Relaxed point defects in MgLu2Te4 (P2/m)

Each is one defect in a periodic cell, named by the atoms that it adds and removes. Nearby atoms may have rearranged, and its site needn't be the most stable one. Unless it was free, the lattice is the bulk crystal's, which may come from another functional.

Lu in place of one Te atom (Lu17Mg8Te31, charge +2, atomic moments summing to 0.4 μB), relaxed in r2SCAN+rVV10:
56
Lattice="4.9612 -8.5 6.9922 4.9612 8.5 6.9922 -9.5783 -8.5 6.7892" pbc="T T T"
Lu -1.192 -2.104 3.449
Lu 2.455 -4.231 3.531
Lu 2.446 0.04 3.56
Te 0.019 -4.229 5.223
Te 0.012 0.054 5.198
Te -3.697 -6.374 5.26
Te 3.637 -6.37 5.327
Te 3.59 -2.074 5.278
Te 3.634 2.155 5.349
Mg -2.265 -4.203 6.879
Mg 4.903 -0.052 6.996
Mg 4.962 4.245 7.045
Lu -6.266 -6.353 7.082
Mg 5.238 -4.847 7.606
Te -8.314 -10.544 8.475
Te -4.703 -8.473 8.533
Te -4.734 -4.234 8.549
Te -1.073 -6.356 8.585
Te 2.589 -4.25 8.648
Te -1.059 -2.121 8.598
Te -1.042 2.132 8.609
Te 2.548 -8.444 8.685
Te 2.552 0.034 8.671
Te 2.574 4.258 8.675
Lu 0.178 -0.016 10.344
Lu -3.538 -10.607 10.377
Lu 0.104 -8.505 10.396
Lu -3.5 -6.36 10.397
Lu 0.157 -4.237 10.388
Lu -3.513 -2.118 10.368
Lu 3.78 -2.107 10.423
Lu 3.823 2.145 10.425
Lu 3.682 -6.345 10.493
Lu 7.312 -4.37 10.46
Lu 7.41 -0.01 10.503
Te -2.296 -12.74 12.138
Te -2.308 -8.494 12.113
Te -2.286 -4.218 12.101
Te 1.305 -10.619 12.218
Te 1.263 -6.371 12.228
Te 4.958 -4.253 12.21
Te 1.309 -2.097 12.207
Te -2.331 0.026 12.186
Te 4.995 0.016 12.21
Te 8.54 -2.216 12.256
Mg 2.629 -8.477 13.878
Mg 2.602 -4.247 13.885
Mg 9.677 -0.135 13.915
Mg 2.735 -0.044 13.892
Te -3.336 -10.636 15.473
Te -3.318 -6.371 15.465
Te 0.286 -8.516 15.583
Te 0.255 -4.206 15.565
Te 3.904 -2.125 15.593
Lu 1.416 -6.343 17.295
Lu 5.127 -4.224 17.353

Lu in place of one Te atom (Lu17Mg8Te31, charge +4, atomic moments summing to 0.3 μB), loosely relaxed in r2SCAN+rVV10:
56
Lattice="4.9612 -8.5 6.9922 4.9612 8.5 6.9922 -9.5783 -8.5 6.7892" pbc="T T T"
Lu -1.192 -2.148 3.353
Te -3.615 -6.338 5.189
Te 0.056 -4.183 5.23
Te 3.644 -6.313 5.313
Te 3.585 2.076 5.297
Mg -2.28 -8.475 6.879
Mg -2.448 -4.29 6.902
Lu 1.318 -2.09 6.934
Mg 4.918 4.257 6.955
Te -4.628 -8.475 8.5
Te -8.311 -6.36 8.493
Te -0.993 2.087 8.515
Te -1.003 -6.316 8.568
Te -4.709 -4.207 8.585
Te 2.546 -4.195 8.621
Te -1.104 -2.071 8.607
Te 2.549 0.027 8.624
Te 2.643 -8.447 8.725
Te 2.599 4.244 8.651
Lu -6.978 -8.45 10.109
Lu -3.344 -10.603 10.24
Lu -3.47 -6.342 10.337
Lu 0.157 -8.472 10.378
Lu 3.757 -6.266 10.372
Lu -3.602 -2.091 10.429
Lu 3.794 2.149 10.424
Lu 0.067 -4.249 10.485
Lu 7.433 -4.225 10.489
Lu 3.822 -2.084 10.504
Lu 7.418 0.027 10.497
Lu 0.087 0.06 10.497
Te -5.869 -10.568 12.009
Te -2.212 -12.692 12.084
Te -2.236 -8.484 12.082
Te -2.299 -4.222 12.148
Te -2.3 0.026 12.144
Te 1.42 -10.58 12.194
Te 1.383 -6.357 12.185
Te 4.985 -4.288 12.199
Te 1.322 -2.1 12.183
Te 4.99 0.07 12.202
Te 8.516 -2.101 12.358
Mg -4.479 -12.779 13.745
Mg -4.492 -8.424 13.768
Mg 2.439 -8.423 13.92
Mg 2.659 -4.207 13.897
Mg 9.881 0.018 13.955
Te -3.364 -10.609 15.456
Te -3.336 -6.347 15.461
Te 0.31 -4.22 15.523
Te -3.32 -2.093 15.481
Te 4.042 -2.097 15.505
Te 0.227 -8.484 15.591
Lu -2.079 -4.257 17.177
Lu 1.498 -6.346 17.321
Lu 5.115 -4.248 17.342

Mg in place of one Te atom (Lu16Mg9Te31, charge +2), relaxed in r2SCAN+rVV10:
56
Lattice="4.9612 -8.5 6.9922 4.9612 8.5 6.9922 -9.5783 -8.5 6.7892" pbc="T T T"
Lu -1.177 -2.182 3.427
Te -3.634 -6.358 5.179
Te 0.051 -4.214 5.226
Te 3.632 -6.369 5.305
Te 3.575 -2.056 5.275
Te 3.57 2.066 5.279
Mg 0.812 0.093 6.205
Mg -2.331 -4.265 6.887
Te -4.608 -8.499 8.487
Te -8.298 -6.374 8.475
Te -1.003 -2.08 8.517
Te -0.997 2.079 8.517
Te -1.004 -6.379 8.552
Te -4.679 -4.25 8.555
Te 2.579 -4.274 8.64
Te 2.557 0.002 8.617
Te 2.581 4.279 8.645
Te 2.655 -8.498 8.745
Lu -6.969 -8.498 10.079
Lu -3.458 -10.629 10.326
Lu -3.458 -6.367 10.325
Lu -3.492 -2.117 10.323
Lu 0.151 -8.501 10.366
Lu 3.789 -6.313 10.412
Lu 0.135 -4.238 10.358
Lu 3.786 -2.164 10.415
Lu 3.787 2.168 10.416
Lu 0.115 -0.006 10.452
Lu 7.412 0.003 10.478
Te -2.265 -12.735 12.101
Te -2.254 -8.495 12.094
Te -2.269 -4.258 12.101
Te -2.29 0.003 12.114
Te 4.967 0.001 12.148
Te 1.365 -10.614 12.191
Te 1.367 -6.38 12.183
Te 5.011 -4.282 12.215
Te 1.329 -2.14 12.174
Te 8.591 -2.124 12.295
Mg -4.638 -12.735 13.739
Mg -4.637 -4.255 13.745
Mg -4.561 -8.501 13.764
Mg 2.681 0.002 13.83
Mg 2.464 -8.5 13.871
Mg 2.627 -4.234 13.876
Mg 9.889 0.001 13.961
Te -3.339 -10.633 15.441
Te -3.34 -6.366 15.443
Te 0.284 -4.246 15.547
Te -3.34 -2.123 15.473
Te 3.955 -2.125 15.544
Te 0.234 -8.5 15.556
Lu -2.139 -12.734 17.245
Lu -2.138 -4.258 17.25
Lu 1.468 -6.379 17.316
Lu 5.099 -4.258 17.351

Mg in place of one Te atom (Lu16Mg9Te31, charge +4), relaxed in r2SCAN+rVV10:
56
Lattice="4.9612 -8.5 6.9922 4.9612 8.5 6.9922 -9.5783 -8.5 6.7892" pbc="T T T"
Lu -1.243 -2.354 3.314
Te -3.644 -6.404 5.172
Te 0.026 -4.225 5.196
Te -3.559 -2.145 5.176
Te 3.584 -2.071 5.237
Te 3.596 2.016 5.221
Te 3.572 -6.397 5.336
Mg -2.323 -4.316 6.89
Mg 1.376 2.212 7.027
Te -4.546 -8.535 8.444
Te -8.32 -6.449 8.492
Te -0.949 -6.408 8.527
Te -4.67 -4.305 8.533
Te 2.498 -4.123 8.528
Te -1.049 -2.092 8.497
Te -1.06 2.036 8.502
Te 2.54 0.014 8.594
Te 2.548 4.175 8.594
Te 2.668 -8.579 8.746
Lu -6.851 -8.569 9.991
Lu 3.643 -6.194 10.153
Lu -7.071 -4.262 10.18
Lu -3.443 -10.686 10.322
Lu -3.377 -6.396 10.282
Lu 0.105 -4.239 10.342
Lu -3.512 -2.158 10.323
Lu 0.074 -12.787 10.442
Lu 0.14 -8.543 10.364
Lu 3.776 -2.126 10.4
Lu 0.096 -0.056 10.443
Lu 7.379 -0.042 10.501
Lu 3.814 2.067 10.48
Te -2.283 -12.8 12.134
Te -2.246 -8.529 12.082
Te 1.432 -6.433 12.143
Te -2.241 -4.29 12.09
Te -2.303 -0.036 12.105
Te 4.984 -4.42 12.167
Te 1.332 -2.165 12.159
Te 4.993 -0.079 12.211
Te 8.566 -2.204 12.302
Mg -4.664 -12.749 13.705
Mg -4.532 -4.264 13.731
Mg -4.543 -8.569 13.753
Mg 2.709 -0.033 13.822
Mg 2.548 -4.228 13.862
Mg 9.871 -0.041 13.911
Mg 2.313 -8.575 13.99
Te -3.356 -10.67 15.44
Te -3.365 -6.406 15.443
Te 0.269 -4.301 15.547
Te 3.976 -2.201 15.541
Te -3.36 -2.146 15.475
Te 0.154 -8.521 15.597
Lu -2.144 -4.287 17.245
Lu 1.39 -6.417 17.369

Mg in place of one Te atom (Lu16Mg9Te31, charge -2), loosely relaxed in r2SCAN+rVV10:
56
Lattice="4.9612 -8.5 6.9922 4.9612 8.5 6.9922 -9.5783 -8.5 6.7892" pbc="T T T"
Mg 0.011 -0.019 0.246
Lu -1.172 -2.128 3.417
Lu 2.386 0.032 3.476
Lu 2.493 -4.302 3.562
Te -0.001 0.045 5.129
Te -3.641 -6.374 5.198
Te 0.005 -4.25 5.234
Te 3.684 -6.371 5.333
Te 3.658 -2.111 5.325
Te 3.665 2.132 5.341
Mg -2.33 -8.499 6.901
Mg -2.335 -4.254 6.901
Mg 4.934 0.035 6.99
Mg 4.951 4.211 7.004
Mg 4.993 -4.234 7.233
Mg -7.701 -6.392 7.908
Te -4.725 -8.479 8.547
Te 2.513 -8.565 8.645
Te -1.038 -6.375 8.594
Te -4.727 -4.263 8.553
Te 2.528 -4.193 8.633
Te -1.051 -2.143 8.588
Te -1.015 2.124 8.565
Te 2.564 0.016 8.658
Te 2.571 4.223 8.661
Lu 4.29 -6.378 9.934
Lu -3.496 -10.638 10.35
Lu 0.188 -8.464 10.429
Lu -3.509 -6.372 10.361
Lu 0.195 -4.281 10.419
Lu -3.493 -2.11 10.366
Lu 3.796 -2.127 10.402
Lu 0.151 -0.009 10.369
Lu 3.798 2.12 10.443
Lu 7.343 -4.284 10.453
Lu 7.462 0.034 10.568
Te 1.591 -6.372 12.017
Te -2.254 -12.77 12.118
Te -2.271 -8.498 12.096
Te -2.261 -4.252 12.1
Te 4.962 -4.297 12.115
Te -2.254 0.033 12.128
Te 1.33 -10.637 12.201
Te 1.337 -2.11 12.197
Te 4.969 -0.003 12.223
Te 8.624 -2.136 12.334
Mg 2.64 -8.47 13.844
Mg 2.646 -4.277 13.843
Te -3.289 -10.484 15.509
Te -3.323 -6.384 15.503
Te 0.295 -4.258 15.543
Te -3.294 -2.267 15.52
Te 0.295 -8.497 15.552
Te 3.919 -2.11 15.573
Lu 1.475 -6.374 17.323
Lu 5.114 -4.241 17.357

Mg in place of one Te atom (Lu16Mg9Te31, charge -1, atomic moments summing to 0.4 μB), relaxed in r2SCAN+rVV10:
56
Lattice="4.9612 -8.5 6.9922 4.9612 8.5 6.9922 -9.5783 -8.5 6.7892" pbc="T T T"
Lu -1.158 -2.107 3.434
Lu 2.464 -0.005 3.62
Te -3.641 -6.376 5.198
Te 0.018 -4.237 5.231
Te 0.004 0.052 5.165
Te 3.641 -6.355 5.294
Te 3.68 -2.153 5.355
Te 3.685 2.156 5.375
Mg -2.331 -8.495 6.902
Mg -2.339 -4.251 6.886
Mg 4.942 0.03 6.998
Mg 4.975 4.24 7.036
Mg 5.023 -4.295 7.241
Mg -7.593 -6.507 7.874
Te -4.742 -4.289 8.546
Te -4.738 -8.474 8.568
Te 2.558 -8.514 8.648
Te -1.036 -6.367 8.589
Te 2.546 -4.201 8.645
Te -1.06 -2.137 8.595
Te -1.02 2.124 8.572
Te 2.564 0.02 8.664
Te 2.582 4.252 8.674
Lu 4.257 -6.363 10.008
Lu -3.483 -10.636 10.355
Lu 0.179 -8.47 10.407
Lu -3.496 -6.366 10.366
Lu 0.2 -4.277 10.419
Lu 7.347 -4.344 10.448
Lu -3.501 -2.123 10.361
Lu 3.793 -2.12 10.41
Lu 0.156 -0.004 10.366
Lu 3.799 2.133 10.444
Lu 7.44 0.014 10.541
Lu 7.428 4.226 10.505
Te 1.59 -6.38 12.018
Te -2.254 -12.773 12.118
Te -2.262 -8.491 12.101
Te 4.981 -4.28 12.139
Te -2.264 -4.237 12.106
Te 1.328 -10.629 12.195
Te 1.332 -2.102 12.202
Te -2.284 0.046 12.165
Te 4.973 0.004 12.219
Te 8.584 -2.169 12.3
Mg 2.633 -4.281 13.835
Mg 2.632 -8.476 13.854
Mg 9.79 -0.069 13.992
Te -3.303 -10.529 15.499
Te -3.323 -6.372 15.486
Te 0.286 -4.241 15.537
Te -3.299 -2.135 15.503
Te 0.289 -8.504 15.559
Te 3.928 -2.11 15.567
Lu 1.462 -6.358 17.313
Lu 5.116 -4.241 17.358

Lu in place of one Mg atom (Lu33Mg15Te64, charge +1), relaxed in r2SCAN+rVV10:
112
Lattice="4.6171 8.5 -13.7814 -4.6171 8.5 13.7814 14.5395 8.5 0.2031" pbc="T T T"
Lu 3.456 6.36 -10.31
Lu 7.119 8.502 -10.251
Lu 7.114 12.772 -10.266
Lu 14.327 17 -10.143
Te 4.666 8.5 -8.566
Te 8.27 10.632 -8.469
Te 11.936 12.752 -8.463
Te 8.271 14.882 -8.471
Te 15.533 14.873 -8.364
Te 15.532 19.128 -8.365
Mg 2.309 4.25 -6.89
Mg 2.307 8.501 -6.88
Mg 9.578 8.5 -6.789
Mg 9.578 12.76 -6.788
Mg 9.579 16.998 -6.788
Te 3.614 6.374 -5.207
Te 3.614 10.627 -5.207
Te 7.218 8.5 -5.117
Te 10.886 10.63 -5.108
Te 7.22 12.751 -5.114
Te 10.886 14.88 -5.104
Te 7.236 17 -5.122
Te 14.48 12.752 -5.014
Te 14.482 17 -5.012
Lu 1.162 2.139 -3.47
Lu 4.793 4.259 -3.394
Lu 1.154 6.38 -3.444
Lu 4.789 8.501 -3.396
Lu 1.154 10.621 -3.444
Lu 4.793 12.743 -3.394
Lu 8.42 6.377 -3.343
Lu 8.421 10.624 -3.343
Lu 12.044 12.767 -3.309
Lu 8.425 14.869 -3.332
Lu 12.057 16.999 -3.284
Lu 8.424 19.131 -3.332
Te 2.355 4.245 -1.674
Te 2.36 8.5 -1.67
Te 2.355 12.755 -1.674
Te 5.962 6.377 -1.58
Te 9.636 8.5 -1.574
Te 5.962 10.624 -1.58
Te 9.636 12.744 -1.568
Te 5.957 14.879 -1.585
Te 9.629 17 -1.568
Te 5.956 19.122 -1.586
Te 13.228 10.627 -1.485
Te 13.226 14.873 -1.482
Te 13.226 19.127 -1.483
Te 13.227 23.371 -1.485
Lu -0.001 -0.001 0.001
Mg 0 4.306 0.002
Mg 0 8.5 0
Mg -0.001 12.696 0
Mg 7.269 4.251 0.102
Mg 7.271 8.5 0.102
Mg 7.27 12.75 0.102
Mg 7.267 17.001 0.102
Te 1.311 2.129 1.689
Te 1.313 6.374 1.686
Te 1.313 10.628 1.686
Te 1.311 14.872 1.691
Te 4.902 4.245 1.772
Te 8.583 6.379 1.79
Te 4.909 8.5 1.772
Te 8.583 10.621 1.79
Te 4.903 12.756 1.772
Te 8.576 14.877 1.783
Te 4.902 17.001 1.778
Te 8.577 19.125 1.783
Te 12.14 8.5 1.904
Te 12.183 12.745 1.877
Te 12.179 17 1.873
Te 12.183 21.256 1.878
Lu -1.162 2.14 3.471
Lu 6.114 6.37 3.537
Lu 2.48 8.501 3.489
Lu 6.114 10.631 3.537
Lu 2.498 12.728 3.517
Lu 6.118 14.877 3.546
Lu 6.118 19.124 3.546
Lu 9.745 12.759 3.597
Lu 13.384 14.88 3.647
Lu 9.749 17.001 3.599
Lu 13.384 19.121 3.647
Lu 9.745 21.243 3.598
Te 0.059 4.253 5.217
Te 0.056 8.5 5.215
Te 0.059 12.748 5.218
Te 7.303 8.5 5.326
Te 3.654 10.618 5.311
Te 7.318 12.75 5.318
Te 3.653 14.87 5.312
Te 7.32 17 5.32
Te 10.925 14.874 5.41
Te 10.925 19.126 5.41
Mg -2.309 4.251 6.891
Mg 4.961 12.741 6.992
Mg 12.231 17 7.084
Te -0.995 6.373 8.571
Te -0.994 10.627 8.57
Te 6.267 10.617 8.675
Te 2.603 12.749 8.667
Te 6.268 14.869 8.672
Te 9.862 12.748 8.768
Te 9.872 17 8.77
Lu 0.215 8.5 10.35
Lu 7.423 12.727 10.468
Lu 11.082 14.86 10.515
Lu 7.419 16.999 10.456
Te -2.218 8.5 12.083
Te 5.019 12.756 12.213

One interstitial Mg atom (Lu32Mg17Te64, charge +2), relaxed in r2SCAN+rVV10:
113
Lattice="4.6171 8.5 -13.7814 -4.6171 8.5 13.7814 14.5395 8.5 0.2031" pbc="T T T"
Mg 4.62 8.502 -13.764
Te 9.537 12.746 -11.998
Lu 7.089 8.493 -10.285
Lu 3.471 10.621 -10.341
Lu 7.108 12.748 -10.287
Lu 10.738 10.643 -10.234
Lu 14.376 12.756 -10.184
Lu 10.747 14.875 -10.212
Lu 14.377 16.993 -10.184
Te 4.671 8.501 -8.563
Te 8.279 10.626 -8.475
Te 8.271 14.875 -8.469
Te 11.95 12.735 -8.448
Te 15.545 14.875 -8.375
Te 11.949 17.015 -8.449
Mg 2.38 12.701 -6.892
Mg 9.503 8.546 -6.796
Mg 9.579 12.756 -6.783
Mg 9.579 16.994 -6.782
Mg 16.845 12.757 -6.697
Mg 16.845 16.993 -6.698
Te 3.612 6.375 -5.214
Te 3.607 10.623 -5.21
Te 7.201 8.49 -5.105
Te 10.881 10.602 -5.099
Te 7.213 12.749 -5.119
Te 10.88 14.875 -5.107
Te 14.473 12.734 -5.032
Te 14.473 17.015 -5.033
Lu 4.778 4.248 -3.397
Lu 4.777 8.502 -3.397
Lu 4.793 12.756 -3.4
Lu 1.162 14.875 -3.399
Lu 4.792 16.994 -3.401
Lu 8.356 6.375 -3.298
Lu 8.413 10.629 -3.342
Lu 12.047 12.757 -3.298
Lu 8.416 14.875 -3.339
Lu 15.677 14.875 -3.268
Lu 12.047 16.994 -3.298
Lu 12.025 8.523 -3.221
Lu 15.688 10.648 -3.243
Lu 15.69 19.105 -3.248
Lu 12.026 21.228 -3.222
Te 2.349 4.248 -1.684
Te 2.348 8.503 -1.686
Te 2.346 12.735 -1.69
Te 5.917 6.375 -1.559
Te 9.608 8.493 -1.559
Te 5.949 10.625 -1.585
Te 9.627 12.749 -1.572
Te 5.947 14.875 -1.58
Te 9.627 17.001 -1.572
Te 5.949 19.124 -1.585
Te 13.232 10.628 -1.482
Te 13.228 14.875 -1.487
Te 13.234 19.122 -1.484
Te 13.221 23.375 -1.472
Mg 0.013 4.255 -0.008
Mg 0.013 8.495 -0.008
Mg 0.002 12.748 0.017
Mg 7.253 4.253 0.104
Mg 7.253 8.496 0.105
Mg 7.263 12.749 0.08
Mg 7.263 17.001 0.08
Te 1.318 2.124 1.681
Te 1.344 6.375 1.661
Te 1.318 10.625 1.681
Te 1.321 14.874 1.675
Te 8.578 6.374 1.788
Te 4.92 8.504 1.785
Te 8.572 10.623 1.783
Te 4.92 12.737 1.789
Te 8.583 14.875 1.775
Te 4.92 17.013 1.79
Te 8.573 19.127 1.783
Te 12.179 8.501 1.873
Te 12.196 12.757 1.86
Te 12.197 16.992 1.86
Te 12.179 21.249 1.874
Lu -1.099 6.375 3.401
Lu -1.146 10.628 3.44
Lu -1.146 14.875 3.437
Lu 2.49 8.503 3.497
Lu 6.121 10.609 3.549
Lu 9.781 12.725 3.523
Lu 2.472 12.755 3.497
Lu 6.103 14.875 3.5
Lu 9.782 17.025 3.523
Te 0.067 4.26 5.202
Te 0.066 8.489 5.203
Te 0.054 12.749 5.218
Te 3.662 10.624 5.307
Te 7.35 12.791 5.346
Te 3.678 14.875 5.308
Te 7.35 16.959 5.345
Te 10.926 10.646 5.4
Te 10.96 14.875 5.38
Te 10.927 19.103 5.401
Mg -2.237 8.548 6.891
Mg 4.885 12.705 6.985
Mg 8.595 14.875 7.05
Te -1.031 6.374 8.569
Te -1.012 10.627 8.573
Te 2.596 8.501 8.663
Te 6.264 10.649 8.683
Te 2.584 12.76 8.676
Te 9.842 12.79 8.738
Te 6.223 14.875 8.707
Te 9.842 16.96 8.74
Lu 3.797 10.621 10.439
Te -2.271 8.514 12.091
Te 4.992 12.757 12.222

One Mg vacancy (Lu32Mg15Te64, charge -2), relaxed in r2SCAN+rVV10:
111
Lattice="4.6171 8.5 -13.7814 -4.6171 8.5 13.7814 14.5395 8.5 0.2031" pbc="T T T"
Te 9.53 12.755 -12
Lu 7.05 8.501 -10.357
Lu 7.069 12.721 -10.295
Lu 10.723 10.627 -10.232
Lu 14.372 12.765 -10.181
Lu 17.996 14.919 -10.207
Lu 14.412 17 -10.186
Te 4.664 8.5 -8.578
Te 8.269 10.611 -8.478
Te 11.94 12.748 -8.461
Te 8.265 14.872 -8.472
Te 15.558 14.865 -8.367
Te 15.557 19.134 -8.367
Mg 2.315 8.5 -6.908
Mg 9.578 8.5 -6.79
Mg 9.578 12.733 -6.79
Mg 16.846 12.75 -6.688
Te 3.622 6.379 -5.202
Te 3.622 10.62 -5.202
Te 7.213 8.5 -5.111
Te 10.886 10.609 -5.102
Te 7.216 12.748 -5.118
Te 10.89 14.872 -5.107
Te 14.514 12.728 -5
Te 14.501 17 -5.014
Te 14.514 21.271 -5
Lu 1.156 6.363 -3.445
Lu 4.787 8.5 -3.387
Lu 1.156 10.636 -3.445
Lu 4.783 12.765 -3.398
Lu 1.158 14.919 -3.373
Lu 8.429 14.881 -3.357
Lu 8.432 10.627 -3.347
Lu 12.084 12.721 -3.286
Lu 12.068 16.999 -3.302
Lu 12.106 8.5 -3.22
Te 2.374 4.262 -1.666
Te 2.36 8.5 -1.677
Te 2.374 12.737 -1.667
Te 2.398 17 -1.67
Te 5.966 6.371 -1.588
Te 9.618 8.5 -1.571
Te 5.965 10.628 -1.588
Te 9.624 12.754 -1.579
Te 5.974 14.874 -1.59
Te 9.634 17 -1.576
Te 5.975 19.126 -1.59
Te 13.215 10.643 -1.491
Te 13.244 14.874 -1.481
Te 13.244 19.125 -1.482
Te 13.218 23.358 -1.49
Mg -0.001 8.5 0
Mg 0.001 12.858 0.002
Mg 7.269 4.25 0.101
Mg 7.271 8.5 0.107
Mg 7.268 12.75 0.101
Mg 7.267 17 0.095
Mg 14.537 12.642 0.201
Te 1.321 2.142 1.694
Te 1.294 6.376 1.684
Te 1.294 10.626 1.685
Te 1.322 14.858 1.695
Te 8.563 6.374 1.792
Te 4.904 8.5 1.779
Te 8.563 10.626 1.792
Te 4.912 12.744 1.783
Te 8.572 14.871 1.79
Te 4.92 16.999 1.774
Te 8.572 19.128 1.79
Te 12.139 8.5 1.872
Te 12.163 12.763 1.869
Te 12.178 17 1.879
Te 12.163 21.238 1.868
Lu 2.47 8.501 3.506
Lu 2.451 12.78 3.491
Lu 6.106 14.871 3.55
Lu 6.108 6.381 3.559
Lu 6.108 10.619 3.56
Lu 13.379 10.582 3.575
Lu 9.755 12.734 3.601
Lu 13.382 14.864 3.647
Lu 9.75 17 3.589
Lu 13.382 19.136 3.647
Te 0.023 4.229 5.202
Te 0.036 8.5 5.216
Te 0.022 12.771 5.203
Te 7.321 8.5 5.321
Te 3.648 10.628 5.311
Te 7.323 12.751 5.321
Te 3.652 14.89 5.305
Te 7.325 17 5.313
Te 10.916 14.879 5.404
Te 10.916 19.121 5.404
Mg -2.309 4.25 6.89
Mg 4.961 8.5 6.992
Mg 4.961 12.766 6.992
Mg 12.222 17 7.11
Te -1.02 6.365 8.569
Te -1.021 10.634 8.57
Te 2.6 8.5 8.663
Te 6.275 10.627 8.675
Te 2.598 12.751 8.663
Te 6.27 14.89 8.68
Te 9.872 17 8.78
Lu 0.126 8.5 10.388
Lu -3.46 10.58 10.409
Lu 3.814 10.619 10.423
Lu 0.166 12.734 10.383
Lu 3.815 14.872 10.434
Lu 7.469 12.78 10.497
Te 5.008 12.745 12.202

Mg in place of one Lu atom (Lu31Mg17Te64, charge -1), relaxed in r2SCAN+rVV10:
112
Lattice="4.6171 8.5 -13.7814 -4.6171 8.5 13.7814 14.5395 8.5 0.2031" pbc="T T T"
Mg 4.65 8.506 -13.727
Mg 11.885 12.748 -13.669
Lu 3.483 6.398 -10.336
Mg 7.099 8.502 -10.278
Lu 3.484 10.602 -10.333
Lu 7.097 12.709 -10.285
Lu 14.366 12.752 -10.184
Lu 10.73 14.869 -10.229
Lu 14.374 17.002 -10.177
Te 4.689 8.5 -8.585
Te 8.269 10.618 -8.48
Te 11.944 12.751 -8.467
Te 8.265 14.876 -8.479
Te 15.538 14.875 -8.375
Te 15.538 19.128 -8.374
Mg 2.339 8.501 -6.924
Mg 9.547 8.505 -6.839
Mg 9.563 12.725 -6.821
Mg 16.849 12.757 -6.699
Te 3.618 6.375 -5.202
Te 3.618 10.629 -5.203
Te 7.21 8.502 -5.11
Te 10.885 10.622 -5.102
Te 7.213 12.753 -5.111
Te 10.88 14.872 -5.107
Te 14.488 12.75 -5.017
Te 14.492 17.002 -5.017
Lu 1.154 2.127 -3.443
Lu 4.789 4.253 -3.395
Lu 1.154 6.376 -3.446
Lu 4.788 8.503 -3.394
Lu 1.154 10.629 -3.446
Lu 4.788 12.753 -3.395
Lu 8.424 6.378 -3.347
Lu 12.059 8.504 -3.293
Lu 8.423 10.627 -3.347
Lu 12.058 12.746 -3.293
Lu 8.424 14.877 -3.342
Lu 12.059 17.005 -3.293
Te 2.364 4.253 -1.678
Te 2.36 8.502 -1.673
Te 2.364 12.751 -1.678
Te 5.963 6.377 -1.582
Te 9.629 8.502 -1.572
Te 5.963 10.628 -1.582
Te 9.628 12.751 -1.569
Te 5.959 14.876 -1.587
Te 9.625 17.002 -1.569
Te 5.961 19.13 -1.587
Te 13.233 10.623 -1.484
Te 13.237 14.872 -1.479
Te 13.238 19.134 -1.478
Te 13.232 23.384 -1.484
Mg 0.015 4.224 0.034
Mg 0.005 8.502 0.015
Mg 0.015 12.781 0.034
Mg 7.27 8.502 0.106
Mg 7.268 12.757 0.112
Mg 7.238 17.002 0.135
Te 1.309 2.118 1.692
Te 1.312 6.376 1.691
Te 1.312 10.626 1.691
Te 1.308 14.884 1.691
Te 4.909 4.254 1.776
Te 8.575 6.38 1.787
Te 4.912 8.502 1.776
Te 8.576 10.624 1.787
Te 4.91 12.751 1.776
Te 8.579 14.875 1.788
Te 4.885 17.003 1.795
Te 8.578 19.129 1.788
Te 12.164 8.502 1.871
Te 12.173 12.75 1.882
Te 12.178 17 1.876
Te 12.171 21.251 1.88
Lu -1.153 6.368 3.441
Lu -1.154 10.634 3.441
Lu 2.48 8.502 3.497
Lu 2.48 12.796 3.496
Lu 6.093 14.901 3.543
Lu 6.093 19.104 3.544
Lu 6.114 10.636 3.551
Lu 9.75 12.752 3.598
Lu 9.743 17.002 3.591
Te 0.05 4.252 5.217
Te 0.048 8.501 5.216
Te 0.05 12.75 5.216
Te 7.322 8.502 5.319
Te 3.649 10.627 5.302
Te 7.327 12.754 5.314
Te 3.652 14.886 5.3
Te 7.335 17.003 5.323
Te 10.924 14.88 5.409
Te 10.923 19.124 5.409
Mg 4.956 8.503 6.978
Mg 4.946 12.781 6.96
Mg 12.232 12.748 7.083
Mg 12.23 17.003 7.089
Te -1.003 6.378 8.574
Te -1.003 10.629 8.574
Te 2.602 8.502 8.665
Te 6.263 10.634 8.674
Te 2.596 12.751 8.67
Te 6.268 14.884 8.68
Te 9.871 12.753 8.764
Te 9.871 17.002 8.767
Lu -3.463 6.378 10.34
Lu 0.173 8.504 10.386
Lu 3.807 10.629 10.438
Lu 7.442 12.761 10.489
Te -2.249 8.503 12.102
Te 5.011 12.753 12.213
